Relaxed crystal structures

MoBeB (Pnma), relaxed in r2SCAN:
{"group": "Pnma", "cell": {"a": 5.49, "b": 3.153, "c": 6.529}, "sites": [["Mo", "4c", 0.0175, 0.25, 0.6784], ["Be", "4c", 0.1449, 0.25, 0.058], ["B", "4c", 0.2725, 0.25, 0.3775]]}

V2N (Pnma), relaxed in r2SCAN:
{"group": "Pnma", "cell": {"a": 9.859, "b": 2.838, "c": 4.431}, "sites": [["V", "4c", 0.0456, 0.25, 0.2462], ["V", "4c", 0.2053, 0.25, 0.7622], ["N", "4c", 0.375, 0.25, 0.0075]]}

TiVN (Pnma), relaxed in r2SCAN:
{"group": "Pnma", "cell": {"a": 10.129, "b": 2.865, "c": 4.631}, "sites": [["Ti", "4c", 0.0474, 0.25, 0.2529], ["V", "4c", 0.2058, 0.25, 0.7647], ["N", "4c", 0.3713, 0.25, 0.0132]]}
